Relaxed crystal structures

ThRh2B2C (I4/mmm), relaxed in r2SCAN:
{"group": "I4/mmm", "cell": {"a": 3.863, "c": 10.233}, "sites": [["Th", "2a", 0, 0, 0], ["Rh", "4d", 0, 0.5, 0.25], ["B", "4e", 0, 0, 0.3519], ["C", "2b", 0, 0, 0.5]]}

Th2RhC2 (I4/mmm), relaxed in r2SCAN:
{"group": "I4/mmm", "cell": {"a": 3.744, "c": 12.785}, "sites": [["Th", "4e", 0, 0, 0.3554], ["Rh", "2a", 0, 0, 0], ["C", "4e", 0, 0, 0.1638]]}

ThRhC2 (Amm2), relaxed in PBEsol:
{"group": "Amm2", "cell": {"a": 3.714, "b": 4.724, "c": 6.434}, "sites": [["Th", "2a", 0, 0, 0], ["Rh", "2b", 0.5, 0, 0.6101], ["C", "4e", 0.5, 0.148, 0.3032]]}

Th3Rh (Pnma), relaxed in r2SCAN:
{"group": "Pnma", "cell": {"a": 7.093, "b": 10.103, "c": 6.344}, "sites": [["Th", "4c", 0.0449, 0.25, 0.8394], ["Th", "8d", 0.1841, 0.0615, 0.3542], ["Rh", "4c", 0.8825, 0.25, 0.4001]]}

Th3Rh (Cmcm), relaxed in r2SCAN:
{"group": "Cmcm", "cell": {"a": 3.734, "b": 11.902, "c": 10.087}, "sites": [["Th", "4c", 0, 0.4101, 0.25], ["Th", "8f", 0, 0.1357, 0.0546], ["Rh", "4c", 0, 0.712, 0.25]]}

ThRhBC (P4/nmm), relaxed in r2SCAN:
{"group": "P4/nmm", "origin": 2, "cell": {"a": 3.86, "c": 7.633}, "sites": [["Rh", "2a", 0.75, 0.25, 0], ["B", "2c", 0.25, 0.25, 0.145], ["C", "2c", 0.25, 0.25, 0.3495], ["Th", "2c", 0.25, 0.25, 0.6741]]}

Th3Rh2B2C3 (I4/mmm), relaxed in r2SCAN:
{"group": "I4/mmm", "cell": {"a": 3.839, "c": 20.758}, "sites": [["Th", "2a", 0, 0, 0], ["Th", "4e", 0, 0, 0.3717], ["Rh", "4d", 0, 0.5, 0.25], ["B", "4e", 0, 0, 0.1967], ["C", "4e", 0, 0, 0.1216], ["C", "2b", 0, 0, 0.5]]}

Th2Rh (I4/mcm), relaxed in r2SCAN:
{"group": "I4/mcm", "cell": {"a": 7.17, "c": 6}, "sites": [["Rh", "4a", 0, 0, 0.25], ["Th", "8h", 0.1666, 0.6666, 0]]}

ThRh2 (P63/mmc), relaxed in r2SCAN:
{"group": "P6_3/mmc", "cell": {"a": 4.704, "c": 5.926}, "sites": [["Th", "2c", "1/3", "2/3", 0.25], ["Rh", "2a", 0, 0, 0], ["Rh", "2d", "1/3", "2/3", 0.75]]}
